Relaxed surfaces of KNbTe2 (P-6m2)

Miller indices refer to the conventional cell with roughly a = 3.8 Å, c = 8.8 Å. A slab's termination, or an adsorbate's site, needn't be the most stable one. Unless it was free, the lattice is the bulk crystal's, which may come from another functional.

A (0001) slab (4 K, 4 Nb and 8 Te atoms), relaxed in r2SCAN+rVV10:
16
Lattice="3.8401 0 0 0 6.6513 0 0 0 33.0004" pbc="T T F"
K 0 6.627 7.948
Te 0 2.247 10.375
Te 1.92 5.521 10.411
Nb 0 0.022 12.127
Nb 1.92 3.31 12.139
Te 0 2.218 13.89
Te 1.92 5.548 13.875
K 0 0.003 16.498
K 1.92 3.328 16.502
Te 0 2.222 19.125
Te 1.92 5.544 19.11
Nb 1.92 3.347 20.873
Nb 0 6.636 20.862
Te 0 2.195 22.589
Te 1.92 5.573 22.625
K 1.92 3.302 25.052

A (0001) slab (2 K, 2 Nb and 4 Te atoms), relaxed in r2SCAN+rVV10 with the first 3 atoms held:
8
Lattice="3.8401 0 0 -1.9201 3.3256 0 0 0 30.3867" pbc="T T F"
Nb 0 0 12.14
Te 0 2.217 13.887
K 0 0 16.5
K 0 0 7.782
Te 0 2.217 10.391
Te 0 2.217 19.106
Nb 0 0 20.864
Te 0 2.217 22.608

A (10-11) slab (5 K, 5 Nb and 10 Te atoms), relaxed in r2SCAN+rVV10 with the first 8 atoms held:
20
Lattice="3.8401 0 0 1.9201 9.3328 0 0 0 29.6474" pbc="T T F"
K 1.92 2.889 12.441
Te 3.84 0.052 12.545
Nb 1.92 6.963 13.995
Te 3.84 4.936 14.408
K 3.84 1.704 15.548
Te 3.84 8.2 15.653
Nb 3.84 5.778 17.102
Te 1.92 3.751 17.515
Te 3.84 8.003 8.343
K 3.84 4.769 8.616
Te 1.92 2.221 9.197
Nb 3.84 0.215 9.654
Nb 3.84 7.895 11.168
Te 1.92 5.887 11.355
K 1.92 0.518 18.731
Te 1.92 7.018 18.761
Nb 1.92 4.605 20.19
Te 3.84 2.54 20.685
Te 3.84 5.858 21.849
K 1.92 8.621 22.077

A (11-20) slab (7 K, 7 Nb and 14 Te atoms), relaxed in r2SCAN+rVV10:
28
Lattice="6.6513 0 0 0 8.7202 0 0 0 27.0803" pbc="T T F"
K 6.639 4.36 7.145
Te 2.335 1.811 7.674
Te 2.335 6.909 7.674
Nb 0.906 0 9.24
Nb 3.548 0 9.566
K 3.211 4.36 9.604
Te 5.537 1.892 9.682
Te 5.537 6.829 9.682
Te 2.059 1.64 11.519
Te 2.059 7.081 11.519
K 6.584 4.36 11.586
Nb 6.305 0 11.76
Nb 3.184 0 13.54
Te 5.282 1.887 13.54
K 3.017 4.36 13.54
Te 5.282 6.833 13.54
Nb 6.305 0 15.32
K 6.584 4.36 15.495
Te 2.059 1.64 15.561
Te 2.059 7.081 15.561
Te 5.537 1.892 17.399
Te 5.537 6.829 17.399
Nb 3.548 0 17.514
K 3.211 4.36 17.477
Nb 0.906 0 17.84
Te 2.335 1.811 19.407
Te 2.335 6.909 19.407
K 6.639 4.36 19.935

A (11-22) slab (7 K, 7 Nb and 14 Te atoms), relaxed in r2SCAN+rVV10:
28
Lattice="6.6513 0 0 0 9.5283 0 0 0 27.511" pbc="T T F"
K 3.397 3.166 7.625
Te 2.264 6.281 7.746
Te 2.379 0.156 9.032
Te 5.504 5.459 9.476
K 6.626 2.362 9.89
Nb 0.869 7.382 9.854
Nb 3.527 7.219 10.139
Te 5.491 8.915 11.051
Te 2.044 4.966 11.241
K 3.077 1.708 11.932
Nb 6.294 6.371 12.148
Te 2.042 7.977 12.579
Te 5.292 3.929 12.963
K 6.575 0.895 13.756
Nb 3.184 5.659 13.756
Te 5.292 7.39 14.548
Te 2.042 3.341 14.932
Nb 6.294 4.948 15.363
K 3.077 0.082 15.579
Te 2.044 6.353 16.27
Te 5.491 2.403 16.46
Nb 3.527 4.1 17.372
K 6.626 8.956 17.621
Nb 0.869 3.936 17.657
Te 5.504 5.859 18.035
Te 2.379 1.634 18.479
Te 2.264 5.038 19.765
K 3.397 8.153 19.886
